Relaxed structures from a DFT study of an O vacancy near the interface of amorphous HfO2 on amorphous In3GaZn2O8

They can include metastable forms and reference structures, such as a clean host or a free molecule. Learned potentials proposed many of the starting structures, and made any amorphous part.

A periodic cell (Ga10Hf40In30O159Zn20, charge +2), relaxed in r2SCAN:
259
Lattice="11 0 0 0 11 0 0 0 26.6804" pbc="T T T"
In 1.724 9.251 0.261
O 4.316 5.759 0.352
O 5.037 0.025 0.535
Ga 0.832 4.082 0.729
O 3.471 8.268 0.75
In 9.62 1.836 0.931
O 10.514 5.393 0.923
Zn 4.962 1.866 1.143
O 0.43 7.755 1.112
O 6.98 5.348 1.424
Zn 6.907 7.432 1.445
O 7.396 9.636 1.484
O 8.87 7.344 1.623
In 9.603 9.395 1.789
O 0.555 2.621 1.883
O 0.682 10.181 1.905
In 1.826 0.939 2.006
In 4.842 9.514 1.967
Zn 7.186 0.462 2.138
O 1.928 4.99 2.051
In 3.649 6.513 2.136
Zn 5.859 4.126 2.348
In 8.853 5.266 2.314
O 9.213 0.405 2.449
Ga 0.723 6.43 2.387
O 6.414 2.303 2.455
O 3.524 2.101 2.551
O 9.107 3.208 2.743
O 5.373 7.615 2.789
O 3.094 10.381 2.956
Zn 3.004 3.791 3.321
O 2.091 7.293 3.321
O 4.581 4.994 3.471
O 5.755 10.772 3.504
O 10.542 5.825 3.675
In 1.53 9.211 3.721
Zn 4.141 0.767 3.945
Zn 7.689 2.422 3.916
In 10.94 3.473 3.894
O 10.271 9.079 3.904
O 0.648 1.303 4.112
O 7.947 5.603 4.262
In 9.946 0.135 4.468
In 5.795 6.549 4.652
In 9.271 7.353 4.659
O 7.318 8.06 4.829
O 8.015 0.698 4.897
O 1.86 3.686 4.937
In 6.672 9.921 5.18
O 3.368 1.051 5.694
O 7.11 3.105 5.658
O 9.873 3.599 5.684
O 3.85 6.809 5.674
O 1.868 9.19 5.773
Ga 8.139 4.633 5.861
In 1.443 1.615 6.007
In 2.634 5.204 6.225
O 4.78 9.559 6.169
O 6.35 5.498 6.371
O 10.736 0.169 6.469
Ga 3.369 8.37 6.516
O 9.931 7.924 6.554
Zn 5.533 3.581 6.85
Ga 4.393 0.2 6.949
In 7.672 1.415 6.9
Zn 0.314 9.24 6.899
O 7.483 10.323 7.075
O 5.608 1.571 7.263
O 3.84 4.177 7.512
O 8.845 5.27 7.491
O 1.028 5.483 7.459
In 10.6 3.964 7.697
Ga 9.213 7.019 7.939
O 0.958 2.216 7.963
Zn 6.338 6.094 8.149
O 9.045 2.293 8.168
O 2.857 8.043 8.271
In 10.395 0.603 8.554
O 7.599 7.526 8.735
O 4.129 10.783 8.696
O 6.324 4.034 8.796
O 0.571 9.807 8.79
Zn 1.504 6.703 8.923
In 7.226 9.671 8.966
Zn 5.335 1.333 9.284
O 10.476 7.046 9.307
Zn 2.055 2.083 9.529
O 7.082 0.76 9.644
In 4.315 4.474 9.563
In 2.559 9.727 9.608
In 8.066 3.535 9.708
O 9.169 10.027 9.701
O 10.107 4.275 9.814
O 5.298 6.405 9.813
O 3.967 2.463 9.911
O 2.648 5.681 10.237
Ga 10.557 8.827 10.261
O 10.409 1.235 10.528
O 2.244 0.491 10.723
O 1.368 8.112 10.74
Ga 9.834 5.962 10.805
O 6.404 9.112 10.821
In 7.022 7.105 10.966
In 3.794 7.216 11.108
In 8.48 0.582 11.194
O 8.042 5.298 11.155
O 1.625 3 11.252
O 9.137 7.717 11.325
O 3.666 9.231 11.457
In 10.563 3.053 11.642
O 8.403 2.697 11.652
Ga 5.248 10.102 11.831
Zn 0.736 0.42 11.892
In 3.579 1.934 11.955
O 4.061 4.105 12.078
In 2.039 4.836 12.128
O 10.803 9.715 12.108
O 5.43 0.898 12.244
O 10.874 5.269 12.192
O 5.444 6.807 12.525
In 1.322 8.359 12.838
Zn 8.043 4.214 12.887
O 7.917 10.616 12.921
O 2.648 6.652 13.137
In 9.14 8.826 13.134
O 10.78 1.548 13.185
Ga 4.999 5.135 13.248
O 2.603 0.997 13.558
O 5.229 9.829 13.729
O 6.397 4.104 13.775
O 10.7 7.506 13.884
O 1.242 3.956 13.964
O 7.745 7.683 14.064
Zn 5.894 7.987 14.079
Hf 6.39 0.45 14.278
O 9.219 4.528 14.389
Hf 10.958 5.586 14.402
Zn 3.363 10.405 14.392
Hf 1.212 2.067 14.707
O 2.269 8.781 14.673
Zn 9.852 0.73 14.785
O 4.33 5.33 14.981
O 5.189 1.937 15.084
O 8.121 0.417 15.361
Hf 3.144 7.011 15.375
O 0.543 10.946 15.379
Zn 8.291 6.736 15.6
O 10.484 2.43 15.713
O 4.9 7.994 15.714
Hf 5.823 3.912 15.765
O 1.482 5.939 15.826
O 2.485 2.405 16.235
O 9.984 5.944 16.249
O 5.896 10.792 16.197
O 7.487 2.784 16.335
O 3.139 10.731 16.322
Hf 9.25 3.856 16.446
O 6.95 5.458 16.382
Hf 1.379 9.739 16.716
Hf 4.354 1.233 16.878
O 7.645 7.964 17.053
Hf 5.819 8.957 17.249
Hf 7.796 0.916 17.326
O 4.693 3.416 17.346
O 2.508 7.849 17.282
O 10.807 8.295 17.377
O 0.138 4.136 17.601
Hf 0.654 6.425 17.677
O 9.493 10.696 17.651
Hf 2.012 3.331 17.929
O 9.228 2.094 18.242
O 8.618 4.653 18.213
O 5.961 1.292 18.329
Hf 9.052 8.818 18.347
Hf 7.075 6.032 18.364
O 5.317 7.406 18.452
O 4.504 9.928 18.547
O 7.24 10.047 18.538
O 1.297 10.681 18.489
O 3.368 1.903 18.687
O 2.194 5.198 18.718
O 0.888 2.144 19.123
Hf 10.482 0.577 19.244
Hf 10.046 3.693 19.445
O 5.983 4.835 19.371
Hf 3.616 8.168 19.41
Hf 5.246 3.018 19.464
O 10.679 5.888 19.506
O 8.348 7.2 19.494
O 1.497 7.731 19.74
O 10.016 9.502 20.001
Hf 2.507 0.686 20.107
Hf 5.913 10.729 20.066
O 6.827 2.441 20.522
O 4.519 1.052 20.743
O 9.822 1.955 20.706
O 8.709 4.513 20.736
Hf 1.53 5.79 20.653
O 3.627 6.591 20.674
O 2.722 9.721 20.75
O 5.09 9.057 20.93
O 0.637 0.196 21.012
O 0.488 4.003 21.035
O 4.283 3.701 21.151
Hf 9.294 6.357 21.154
Hf 0.708 9.084 21.203
O 7.347 10.679 21.406
O 2.297 1.937 21.727
O 0.105 6.987 21.884
Hf 7.492 3.489 22.01
Hf 0.313 2.153 22.09
O 8.023 7.614 22.099
Hf 4.397 5.497 22.234
O 6.409 5.202 22.404
O 2.258 5.635 22.546
Hf 3.908 9.141 22.614
Hf 4.149 2.158 22.668
Hf 8.213 9.525 22.672
O 1.965 8.565 22.829
O 10.227 9.405 22.798
O 4.192 0.039 23.132
O 8.853 5.37 23.09
O 6.191 2.359 23.271
O 8.903 2.608 23.282
O 4.807 7.375 23.296
O 4.04 4.055 23.64
O 0.609 0.676 23.729
O 0.439 3.258 23.815
Hf 7.252 6.586 23.816
Hf 1.351 6.867 23.833
O 7.282 8.644 24.275
O 8.616 10.911 24.268
Hf 9.721 4.203 24.544
O 3.216 1.844 24.578
Hf 7.526 1.692 24.681
Hf 10.515 10.251 24.693
O 6.129 0.18 24.939
O 10.929 5.908 24.909
O 3.725 9.204 24.881
O 5.745 5.788 25.019
O 2.798 6.303 25.062
O 0.58 8.502 25.243
Hf 4.12 0.124 25.279
Hf 1.175 1.899 25.271
O 8.039 3.494 25.502
O 8.402 6.254 25.511
Hf 3.861 4.327 25.611
Hf 4.476 7.385 25.609
Hf 7.284 9.872 26.068
O 10.838 0.572 26.202
O 10.594 3.131 26.188
O 9.292 9.142 26.23
O 2.168 3.519 26.287
Zn 6.775 4.693 26.304
Hf 10.039 7.115 26.35
O 2.373 0.322 26.531
O 5.259 3.182 26.458
O 6.037 8.29 26.558
O 7.914 0.946 26.66

A periodic cell (Ga10Hf40In30O159Zn20), relaxed in r2SCAN:
259
Lattice="11 0 0 0 11 0 0 0 26.6804" pbc="T T T"
O 4.3 5.732 0.337
In 1.708 9.245 0.266
O 5.025 10.999 0.539
Ga 0.811 4.075 0.727
O 3.452 8.252 0.749
In 9.591 1.824 0.943
O 10.49 5.387 0.919
Zn 4.991 1.856 1.116
O 0.393 7.762 1.121
O 6.948 5.308 1.432
Zn 6.882 7.407 1.432
O 7.393 9.629 1.479
O 8.836 7.331 1.61
In 9.592 9.384 1.799
O 0.526 2.617 1.885
O 0.677 10.179 1.917
In 1.813 0.939 2.032
O 1.9 4.99 2.045
In 4.825 9.495 1.983
In 3.632 6.484 2.122
Zn 7.179 0.407 2.245
In 8.829 5.26 2.317
Zn 5.873 4.098 2.432
Ga 0.7 6.432 2.394
O 9.195 0.396 2.486
O 3.514 2.118 2.483
O 6.372 2.257 2.53
O 9.062 3.193 2.746
O 5.356 7.588 2.778
O 3.09 10.384 2.979
Zn 2.982 3.772 3.334
O 2.083 7.293 3.306
O 4.552 4.986 3.482
O 5.769 10.697 3.551
O 10.497 5.848 3.668
In 1.523 9.204 3.742
Zn 4.215 0.806 3.885
In 10.908 3.467 3.897
O 10.255 9.072 3.901
Zn 7.691 2.385 3.987
O 0.623 1.311 4.126
O 7.88 5.609 4.241
In 9.928 0.123 4.518
In 5.771 6.555 4.663
In 9.218 7.36 4.674
O 1.821 3.738 4.922
O 7.263 8.087 4.886
O 7.996 0.669 4.988
In 6.617 9.942 5.356
O 3.432 1.282 5.545
O 9.798 3.63 5.637
O 7.043 3.061 5.717
O 3.849 6.835 5.714
O 1.853 9.117 5.796
Ga 8.062 4.626 5.855
In 1.471 1.639 6.012
In 2.639 5.201 6.259
O 4.713 9.694 6.293
O 6.295 5.468 6.362
O 10.787 0.161 6.474
O 9.871 8.001 6.535
Ga 3.397 8.399 6.547
Zn 5.485 3.531 6.92
Zn 0.299 9.236 6.931
Ga 4.072 0.344 7.016
In 7.592 1.401 7.027
O 7.472 10.325 7.242
O 5.499 1.492 7.403
O 8.819 5.363 7.399
O 0.987 5.535 7.411
O 3.815 4.175 7.564
In 10.534 4.008 7.671
O 0.954 2.302 7.928
Ga 9.111 7.112 7.916
O 9.104 2.331 8.075
Zn 6.399 6.063 8.155
O 2.951 8.137 8.368
In 10.367 0.605 8.543
O 7.525 7.58 8.745
O 6.37 4.069 8.809
O 0.593 9.804 8.813
Zn 1.335 6.633 8.971
In 2.742 10.27 9.035
O 10.38 7.056 9.245
In 7.082 9.687 9.157
Zn 5.428 1.27 9.435
Zn 2.072 2.216 9.491
In 4.388 4.469 9.635
O 7.314 1.174 9.685
O 9.149 10.05 9.716
O 4.965 10.331 9.672
In 8.053 3.368 9.778
O 10.066 4.277 9.789
O 5.294 6.461 9.764
O 4.021 2.444 9.899
O 2.672 5.641 10.143
Ga 10.601 8.806 10.259
In 3.606 7.535 10.398
O 10.496 1.28 10.488
O 2.343 0.522 10.643
O 1.295 7.837 10.716
Ga 9.8 5.951 10.791
In 6.97 7.075 11.074
In 8.611 0.587 11.247
O 1.682 3.037 11.229
O 8.009 5.278 11.16
O 6.664 9.118 11.197
O 9.176 7.691 11.324
Ga 5.107 10.074 11.644
In 10.634 3.086 11.673
Zn 0.829 0.393 11.813
O 8.522 2.71 11.772
O 3.51 9.07 11.751
In 3.616 1.945 11.961
O 10.91 9.689 12.03
O 4.093 4.112 12.051
In 2.088 4.906 12.072
O 5.447 0.873 12.231
O 10.894 5.264 12.157
O 5.403 6.799 12.541
In 1.482 8.361 12.766
Zn 8.104 4.261 12.918
O 8.153 10.728 13.04
O 10.837 1.486 13.13
In 9.204 8.811 13.101
Ga 5.035 5.152 13.221
O 2.607 0.969 13.529
O 2.281 6.479 13.463
O 5.242 9.86 13.707
O 6.425 4.092 13.754
O 1.232 3.899 13.915
O 10.759 7.576 13.894
Zn 5.876 8.021 13.995
O 7.756 7.753 14.073
Hf 6.396 0.429 14.222
O 9.292 4.651 14.384
Hf 0.114 5.666 14.379
Zn 3.407 10.368 14.36
Zn 9.789 0.704 14.659
Hf 1.192 2.039 14.678
O 2.282 8.772 14.733
O 4.359 5.306 14.971
O 5.222 1.937 15.063
O 8.098 0.422 15.405
Hf 3.144 6.959 15.392
O 0.489 10.941 15.373
Zn 8.351 6.744 15.541
O 10.436 2.424 15.65
Hf 5.854 3.91 15.731
O 4.908 7.975 15.688
O 1.551 5.829 15.961
O 2.474 2.404 16.212
O 5.869 10.786 16.19
O 7.523 2.813 16.343
O 7.001 5.458 16.342
O 10.058 5.991 16.253
O 3.123 10.758 16.303
Hf 9.288 3.902 16.388
Hf 1.379 9.745 16.653
Hf 4.362 1.242 16.835
O 7.651 7.946 17.048
Hf 5.821 8.945 17.202
Hf 7.801 0.931 17.32
O 4.71 3.41 17.317
O 2.524 7.832 17.335
O 10.818 8.309 17.384
O 0.118 4.101 17.607
Hf 0.65 6.44 17.701
O 9.492 10.689 17.658
Hf 1.999 3.326 17.902
O 8.632 4.651 18.197
O 5.953 1.289 18.319
O 9.233 2.068 18.278
Hf 7.093 6.026 18.32
Hf 9.046 8.818 18.329
O 5.313 7.393 18.429
O 4.499 9.901 18.54
O 7.236 10.036 18.529
O 1.301 10.673 18.473
O 3.367 1.911 18.67
O 2.187 5.161 18.76
O 0.894 2.133 19.126
Hf 10.487 0.559 19.234
O 5.988 4.829 19.331
Hf 3.592 8.143 19.343
Hf 5.241 3.017 19.428
Hf 10.033 3.67 19.433
O 10.671 5.861 19.52
O 8.349 7.188 19.485
O 1.463 7.704 19.744
O 10.008 9.486 20.004
Hf 5.912 10.711 20.041
Hf 2.508 0.667 20.067
O 6.815 2.442 20.514
O 4.513 1.035 20.728
O 9.825 1.931 20.721
O 8.701 4.498 20.736
Hf 1.515 5.767 20.656
O 3.615 6.599 20.672
O 2.723 9.691 20.726
O 5.11 9.058 20.939
O 0.649 0.175 21.007
O 4.284 3.694 21.136
O 0.474 3.984 21.051
Hf 9.281 6.345 21.14
Hf 0.703 9.07 21.189
O 7.348 10.682 21.395
O 2.3 1.921 21.706
O 0.085 6.973 21.899
Hf 7.475 3.482 22.001
Hf 0.322 2.137 22.075
O 8.013 7.609 22.096
Hf 4.384 5.489 22.21
O 6.395 5.201 22.392
O 2.251 5.627 22.549
Hf 4.138 2.141 22.644
Hf 3.905 9.128 22.58
Hf 8.199 9.523 22.661
O 1.955 8.555 22.822
O 10.212 9.401 22.801
O 4.175 0.025 23.126
O 8.832 5.362 23.095
O 6.174 2.351 23.266
O 8.874 2.603 23.289
O 4.798 7.363 23.295
O 4.024 4.043 23.622
O 0.6 0.66 23.736
O 0.421 3.238 23.816
Hf 7.233 6.585 23.807
Hf 1.332 6.864 23.822
O 7.263 8.646 24.269
O 8.597 10.91 24.267
Hf 9.708 4.188 24.536
O 3.199 1.835 24.568
Hf 7.505 1.694 24.684
Hf 10.494 10.243 24.692
O 6.109 0.179 24.941
O 10.909 5.901 24.906
O 3.713 9.191 24.878
O 5.731 5.774 25.012
O 2.779 6.294 25.057
O 0.564 8.495 25.245
Hf 4.101 0.112 25.271
Hf 1.158 1.884 25.276
O 8.029 3.494 25.509
O 8.375 6.268 25.511
Hf 3.848 4.302 25.591
Hf 4.458 7.371 25.596
Hf 7.264 9.873 26.073
O 10.817 0.561 26.209
O 10.576 3.118 26.19
O 9.274 9.138 26.231
O 2.151 3.513 26.282
Zn 6.745 4.677 26.306
Hf 10.014 7.107 26.346
O 5.26 3.142 26.402
O 2.357 0.31 26.526
O 6.02 8.277 26.555
O 7.897 0.945 26.659

A periodic cell (Ga10Hf40In30O159Zn20, charge +2), relaxed in r2SCAN:
259
Lattice="11 0 0 0 11 0 0 0 26.6804" pbc="T T T"
In 1.721 9.246 0.236
O 4.35 5.77 0.339
O 5.045 0.035 0.514
Ga 0.841 4.072 0.747
O 3.477 8.283 0.731
In 9.624 1.845 0.922
O 10.515 5.385 0.92
Zn 4.989 1.877 1.146
O 0.429 7.763 1.11
O 7.026 5.335 1.409
Zn 6.905 7.408 1.433
O 7.386 9.653 1.48
O 8.863 7.341 1.58
In 9.591 9.384 1.757
O 0.6 2.596 1.919
O 0.672 10.208 1.86
In 1.882 0.937 1.97
O 1.961 5.046 1.964
In 4.837 9.535 1.956
In 3.656 6.539 2.118
Zn 7.179 0.469 2.156
In 8.891 5.246 2.34
O 9.214 0.403 2.402
O 6.478 2.336 2.392
Zn 5.892 4.151 2.363
Ga 0.732 6.429 2.393
O 3.568 2.097 2.562
O 9.178 3.188 2.773
O 5.383 7.642 2.776
O 3.084 10.393 2.954
Zn 3.032 3.82 3.245
O 2.097 7.32 3.311
O 4.612 5.031 3.447
O 5.707 10.805 3.486
In 1.476 9.226 3.638
O 10.518 5.904 3.668
Zn 7.694 2.473 3.897
O 10.237 9.085 3.868
Zn 4.073 0.76 4.03
In 0.022 3.326 3.993
O 0.713 1.202 4.277
O 7.917 5.6 4.252
In 9.894 0.148 4.395
In 9.259 7.358 4.643
In 5.774 6.563 4.652
O 7.945 0.695 4.814
O 1.878 3.912 4.757
O 7.313 8.059 4.847
In 6.631 9.915 5.129
O 7.084 3.112 5.64
O 3.806 6.864 5.636
O 9.816 3.604 5.664
O 1.803 9.389 5.699
O 3.422 1.056 5.837
Ga 8.119 4.64 5.857
O 4.738 9.57 6.132
In 2.62 5.211 6.173
In 1.432 0.809 6.267
O 6.345 5.514 6.371
Ga 3.291 8.431 6.437
O 10.352 0.066 6.451
O 9.949 7.844 6.57
In 7.732 1.403 6.817
Zn 5.524 3.575 6.866
Zn 0.209 9.218 6.891
Ga 4.542 0.187 7.035
O 7.333 10.347 7.058
O 5.686 1.614 7.344
O 1.01 5.465 7.428
O 3.859 4.27 7.506
O 8.828 5.214 7.525
In 10.63 3.904 7.626
O 0.934 2.183 7.9
Ga 9.214 6.957 7.959
Zn 6.299 6.097 8.143
O 9.033 2.285 8.156
O 2.761 8.067 8.183
O 1.131 10.429 8.177
In 10.387 0.621 8.562
O 6.303 4.045 8.829
O 7.607 7.501 8.751
O 4.402 10.669 8.791
Zn 1.492 6.69 8.855
In 7.303 9.652 8.95
Zn 5.451 1.34 9.348
O 10.469 6.98 9.345
O 9.423 9.837 9.391
Zn 2.049 2.056 9.455
In 2.623 9.774 9.527
In 4.283 4.467 9.558
O 7.204 0.688 9.69
In 8.081 3.543 9.655
O 10.126 4.218 9.804
O 5.277 6.412 9.807
O 3.976 2.427 9.861
O 2.607 5.733 10.228
Ga 10.428 8.698 10.421
O 10.35 1.14 10.566
O 1.274 8.33 10.646
O 2.242 0.487 10.716
Ga 9.825 5.881 10.793
O 6.501 9.116 10.848
In 7.008 7.083 10.952
O 8.034 5.286 11.138
In 3.81 7.201 11.122
O 1.624 2.993 11.19
In 8.454 0.636 11.317
O 9.12 7.678 11.394
O 3.679 9.212 11.412
O 8.402 2.727 11.646
In 10.573 3.015 11.616
Ga 5.265 10.083 11.793
Zn 0.738 0.379 11.89
In 3.561 1.905 11.902
O 4.054 4.106 12.025
In 2.025 4.821 12.098
O 5.435 0.886 12.205
O 10.866 5.243 12.19
O 10.72 9.722 12.188
O 5.45 6.788 12.526
In 1.312 8.381 12.808
Zn 8.032 4.218 12.888
O 7.9 10.592 12.97
O 2.619 6.67 13.066
O 10.774 1.532 13.174
Ga 4.991 5.107 13.228
In 9.118 8.802 13.227
O 2.599 0.99 13.534
O 5.215 9.82 13.702
O 6.381 4.08 13.771
O 1.251 3.939 13.938
O 10.717 7.483 13.873
O 7.717 7.647 14.094
Zn 5.871 7.978 14.076
Hf 6.362 0.442 14.29
O 9.204 4.524 14.389
Hf 10.956 5.564 14.392
Zn 3.359 10.402 14.378
O 2.268 8.778 14.636
Hf 1.212 2.053 14.693
Zn 9.844 0.723 14.8
O 4.305 5.328 14.947
O 5.169 1.931 15.085
O 8.102 0.434 15.366
Hf 3.126 7.019 15.36
O 0.533 10.933 15.366
Zn 8.277 6.705 15.626
O 10.485 2.428 15.697
O 4.884 7.988 15.713
Hf 5.801 3.912 15.767
O 1.481 5.92 15.805
O 2.474 2.39 16.225
O 9.985 5.936 16.238
O 5.87 10.775 16.184
O 7.469 2.795 16.336
O 3.125 10.72 16.306
Hf 9.248 3.844 16.442
O 6.905 5.466 16.389
Hf 1.367 9.735 16.72
Hf 4.333 1.222 16.877
O 7.638 7.962 17.053
O 2.48 7.845 17.244
Hf 5.812 8.949 17.247
Hf 7.787 0.925 17.331
O 4.661 3.42 17.34
O 10.793 8.292 17.37
O 0.14 4.134 17.588
O 9.484 10.702 17.647
Hf 0.651 6.421 17.663
Hf 2.015 3.333 17.918
O 9.226 2.106 18.223
O 8.618 4.665 18.195
O 5.948 1.293 18.315
Hf 9.044 8.821 18.347
Hf 7.069 6.03 18.371
O 5.311 7.405 18.454
O 4.497 9.929 18.536
O 7.23 10.052 18.529
O 1.288 10.684 18.481
O 3.358 1.895 18.679
O 2.192 5.201 18.705
O 0.885 2.151 19.114
Hf 10.479 0.583 19.239
Hf 10.05 3.702 19.436
O 5.975 4.828 19.364
Hf 3.626 8.174 19.434
Hf 5.235 3.014 19.463
O 10.683 5.893 19.491
O 8.346 7.203 19.491
O 1.51 7.738 19.735
O 10.015 9.507 19.992
Hf 2.498 0.696 20.112
Hf 5.904 10.732 20.061
O 6.824 2.434 20.506
Hf 1.534 5.794 20.648
O 4.512 1.059 20.733
O 9.815 1.964 20.692
O 8.697 4.519 20.71
O 3.632 6.583 20.672
O 2.717 9.733 20.752
O 5.077 9.054 20.918
O 0.626 0.202 21.004
O 0.479 4.011 21.029
O 4.28 3.703 21.149
Hf 9.299 6.355 21.149
Hf 0.706 9.087 21.201
O 7.339 10.669 21.393
O 2.288 1.946 21.723
O 0.112 6.99 21.871
Hf 7.497 3.484 21.996
Hf 0.3 2.157 22.092
O 8.028 7.61 22.088
Hf 4.401 5.498 22.243
O 6.415 5.199 22.392
O 2.258 5.634 22.54
Hf 3.903 9.146 22.619
Hf 4.147 2.162 22.666
Hf 8.212 9.522 22.664
O 1.964 8.567 22.824
O 10.227 9.4 22.784
O 4.198 0.045 23.117
O 8.868 5.362 23.068
O 6.193 2.361 23.253
O 8.911 2.61 23.266
O 4.803 7.377 23.285
O 4.04 4.056 23.643
O 0.605 0.678 23.712
O 0.437 3.262 23.815
Hf 7.266 6.58 23.807
Hf 1.355 6.865 23.834
O 8.621 10.912 24.242
O 7.285 8.638 24.264
Hf 9.72 4.213 24.547
O 3.211 1.838 24.56
Hf 7.532 1.688 24.667
Hf 10.514 10.252 24.681
O 6.136 0.176 24.915
O 10.941 5.902 24.909
O 3.735 9.209 24.865
O 5.759 5.791 25.001
O 2.805 6.308 25.059
O 0.581 8.501 25.228
Hf 4.128 0.131 25.269
Hf 1.176 1.899 25.261
O 8.042 3.49 25.488
O 8.423 6.231 25.483
Hf 3.858 4.332 25.617
Hf 4.493 7.388 25.597
Hf 7.284 9.879 26.064
O 10.84 0.575 26.181
O 10.605 3.132 26.199
O 9.289 9.141 26.209
O 2.176 3.498 26.292
Zn 6.77 4.68 26.299
O 5.258 3.172 26.427
Hf 10.038 7.104 26.356
O 2.381 0.319 26.514
O 6.048 8.289 26.549
O 7.928 0.945 26.629
